Relaxed structures: Fm-3m Xe(100) on R3m BaTiO3(11-20)

6 cells of Xe(100) on 5 of BaTiO3(11-20), with [03-1] along [1-10-4]; the film is strained by +3.4% and −2.5% in the plane and +0.5% along its normal. The learned potential PET-MAD placed the film on the substrate, for up to three pairs of terminations. DFT then relaxed up to 6 Å on each side of the interface, with the rest of the substrate held and the rest of the film rigid, and the same atoms of each slab alone.

The interface (Ba35O105Ti35Xe36), relaxed in r2SCAN+rVV10:
211
Lattice="-8.0184 -5.6645 0 3.9709 -11.3289 0 0 0 51.2" pbc="T T F"
O -2.072 -12.762 6.664
O 1.929 -12.762 6.664
O -6.059 -7.097 6.664
O -2.057 -7.097 6.664
O 1.944 -7.097 6.664
Ba -4.052 -11.351 7.696
Ba -0.05 -11.351 7.696
Ba -4.036 -5.687 7.696
Ba -0.035 -5.687 7.696
Ba -0.019 -0.022 7.696
O -4.089 -14.327 7.839
O -4.073 -8.662 7.839
O -0.072 -8.662 7.839
O -4.058 -2.998 7.839
O -0.056 -2.998 7.839
Ti -2.043 -13.962 7.919
Ti -6.029 -8.298 7.919
Ti -2.028 -8.298 7.919
Ti 1.974 -8.298 7.919
Ti -2.013 -2.634 7.919
O -6.076 -10.085 9.179
O -2.075 -10.085 9.179
O 1.927 -10.085 9.179
O -6.061 -4.42 9.179
O -2.059 -4.42 9.179
O -2.077 -12.835 9.33
O -6.064 -7.171 9.33
O -2.062 -7.171 9.33
O 1.94 -7.171 9.33
O -2.047 -1.506 9.33
O -4.108 -11.381 10.641
O -0.107 -11.381 10.641
O 3.895 -11.381 10.641
Ti -5.976 -11.25 10.637
Ti -1.974 -11.25 10.637
Ti 2.027 -11.25 10.637
O -4.093 -5.716 10.641
O -0.091 -5.716 10.641
Ti -5.96 -5.585 10.637
Ti -1.959 -5.585 10.637
Ba -4.043 -14.17 10.694
Ba -4.028 -8.506 10.694
Ba -0.026 -8.506 10.694
Ba -4.012 -2.841 10.694
Ba -0.011 -2.841 10.694
O -2.078 -12.824 12.094
O -6.072 -9.991 12.058
O -2.071 -9.991 12.058
O 1.931 -9.991 12.058
O -6.065 -7.159 12.094
O -2.063 -7.159 12.094
O 1.938 -7.159 12.094
O -6.057 -4.327 12.058
O -2.055 -4.327 12.058
O -2.048 -1.495 12.094
O -4.108 -14.222 13.489
Ti -2.001 -14.107 13.489
Ba -4.035 -11.333 13.489
Ba -0.033 -11.333 13.489
O -4.093 -8.558 13.489
O -0.091 -8.558 13.489
Ti -5.987 -8.443 13.489
Ti -1.986 -8.443 13.489
Ti 2.016 -8.443 13.489
Ba -4.02 -5.668 13.489
Ba -0.018 -5.668 13.489
O -4.077 -2.893 13.489
O -0.076 -2.893 13.489
Ti -1.97 -2.778 13.489
Ba -0.003 -0.004 13.489
O -2.078 -12.824 14.885
O -6.072 -9.991 14.921
O -2.071 -9.991 14.921
O 1.931 -9.991 14.921
O -6.065 -7.159 14.885
O -2.063 -7.159 14.885
O 1.938 -7.159 14.885
O -6.057 -4.327 14.921
O -2.055 -4.327 14.921
O -2.048 -1.495 14.885
Ba -4.043 -14.165 16.316
O -4.1 -11.39 16.316
O -0.099 -11.39 16.316
Ti -5.995 -11.275 16.316
Ti -1.993 -11.275 16.316
Ti 2.008 -11.275 16.316
Ba -4.027 -8.5 16.316
Ba -0.026 -8.5 16.316
O -4.085 -5.725 16.316
O -0.083 -5.725 16.316
Ti -5.979 -5.61 16.316
Ti -1.978 -5.61 16.316
Ba -4.012 -2.836 16.316
Ba -0.01 -2.836 16.316
O -0.068 -0.061 16.316
O -2.078 -12.824 17.747
O -6.072 -9.991 17.712
O -2.071 -9.991 17.712
O 1.931 -9.991 17.712
O -6.065 -7.159 17.747
O -2.063 -7.159 17.747
O 1.938 -7.159 17.747
O -6.057 -4.327 17.712
O -2.055 -4.327 17.712
O -2.048 -1.495 17.747
O -4.108 -14.222 19.143
Ti -2.001 -14.107 19.143
Ba -4.035 -11.333 19.143
Ba -0.033 -11.333 19.143
O -4.093 -8.558 19.143
O -0.091 -8.558 19.143
Ti -5.987 -8.443 19.143
Ti -1.986 -8.443 19.143
Ti 2.016 -8.443 19.143
Ba -4.02 -5.668 19.143
Ba -0.018 -5.668 19.143
O -4.077 -2.893 19.143
O -0.076 -2.893 19.143
Ti -1.97 -2.778 19.143
Ba -0.003 -0.004 19.143
O -2.08 -12.833 20.519
O -6.065 -7.167 20.52
O -2.063 -7.169 20.52
O 1.938 -7.17 20.52
O -2.049 -1.503 20.517
O -6.071 -9.986 20.611
O -2.072 -9.986 20.61
O 1.931 -9.986 20.61
O -6.056 -4.322 20.61
O -2.054 -4.322 20.61
Ba -4.049 -14.185 21.946
Ba -4.016 -2.857 21.945
O -4.106 -11.402 22.001
O -0.107 -11.399 21.998
Ti -5.983 -11.258 22.002
Ti -1.984 -11.259 21.999
Ti 2.021 -11.261 21.998
Ba -4.033 -8.522 21.954
Ba -0.032 -8.522 21.951
O -4.09 -5.735 21.998
O -0.086 -5.736 21.996
Ti -5.966 -5.599 21.997
Ti -1.961 -5.596 21.999
Ba -0.012 -2.857 21.953
O -0.074 -0.068 21.998
O -2.072 -12.857 23.3
O -6.062 -7.198 23.301
O -2.059 -7.192 23.305
O 1.933 -7.191 23.306
O -2.043 -1.534 23.288
O -6.074 -10.1 23.466
O -2.077 -10.1 23.465
O 1.923 -10.104 23.466
O -6.055 -4.438 23.464
O -2.047 -4.435 23.462
Ti -2.054 -13.983 24.712
Ti -6.038 -8.297 24.738
Ti -2.036 -8.304 24.73
Ti 1.967 -8.313 24.721
Ti -2.023 -2.637 24.718
O -4.086 -14.327 24.772
O -4.072 -8.662 24.806
O -0.072 -8.667 24.806
O -4.044 -3 24.789
O -0.052 -2.996 24.809
Ba -4.058 -11.366 24.937
Ba -0.066 -11.367 24.924
Ba -4.033 -5.695 24.914
Ba -0.029 -5.699 24.94
Ba -0.024 -0.028 24.93
O 1.925 -12.727 25.941
O -2.079 -12.782 25.966
O -6.056 -7.057 25.957
O -2.057 -7.086 25.97
O 1.958 -7.108 25.974
Xe -5.98 -9.655 28.252
Xe -4.041 -15.035 28.474
Xe -4.032 -5.612 28.817
Xe -2.006 -11.175 28.938
Xe -0.078 -7.503 28.877
Xe -1.958 -1.861 29.223
Xe -5.036 -12.172 31.908
Xe -1.092 -14.078 32.009
Xe 1.015 -10.259 32.036
Xe -3.05 -8.425 32.004
Xe -6.953 -6.561 31.955
Xe -0.993 -4.713 32.046
Xe -4.031 -15.021 35.078
Xe -2.02 -11.245 35.078
Xe -6.017 -9.357 35.078
Xe -0.009 -7.468 35.078
Xe -4.006 -5.58 35.078
Xe -1.994 -1.804 35.078
Xe -1.027 -14.077 38.153
Xe -5.024 -12.189 38.153
Xe 0.984 -10.301 38.153
Xe -3.013 -8.412 38.153
Xe -7.009 -6.524 38.153
Xe -1.002 -4.636 38.153
Xe -4.041 -15.021 41.278
Xe -2.03 -11.245 41.278
Xe -6.027 -9.357 41.278
Xe -0.019 -7.469 41.278
Xe -4.016 -5.58 41.278
Xe -2.005 -1.804 41.278
Xe -1.045 -14.075 44.427
Xe -5.042 -12.186 44.427
Xe 0.966 -10.298 44.427
Xe -3.031 -8.41 44.427
Xe -7.027 -6.522 44.427
Xe -1.02 -4.634 44.427

The strained slab of Fm-3m Xe(100) alone (Xe36), relaxed in r2SCAN+rVV10:
36
Lattice="-8.0184 -5.6645 0 3.9709 -11.3289 0 0 0 28.8" pbc="T T F"
Xe -4.042 -15.015 6.564
Xe -2.031 -11.239 6.591
Xe -6.028 -9.35 6.589
Xe -0.02 -7.464 6.594
Xe -4.014 -5.574 6.594
Xe -2.004 -1.799 6.594
Xe -1.037 -14.069 9.753
Xe -5.031 -12.179 9.752
Xe 0.978 -10.291 9.755
Xe -3.022 -8.403 9.756
Xe -7.022 -6.513 9.753
Xe -1.01 -4.628 9.76
Xe -4.027 -15.008 12.886
Xe -2.016 -11.232 12.886
Xe -6.013 -9.344 12.886
Xe -0.005 -7.455 12.886
Xe -4.002 -5.567 12.886
Xe -1.991 -1.791 12.886
Xe -1.024 -14.064 15.962
Xe -5.02 -12.176 15.962
Xe 0.987 -10.288 15.962
Xe -3.009 -8.399 15.962
Xe -7.006 -6.511 15.962
Xe -0.998 -4.623 15.962
Xe -4.037 -15.008 19.087
Xe -2.026 -11.232 19.087
Xe -6.023 -9.344 19.087
Xe -0.016 -7.456 19.087
Xe -4.012 -5.567 19.087
Xe -2.001 -1.791 19.087
Xe -1.042 -14.062 22.236
Xe -5.038 -12.173 22.236
Xe 0.969 -10.285 22.236
Xe -3.027 -8.397 22.236
Xe -7.024 -6.509 22.236
Xe -1.016 -4.621 22.236
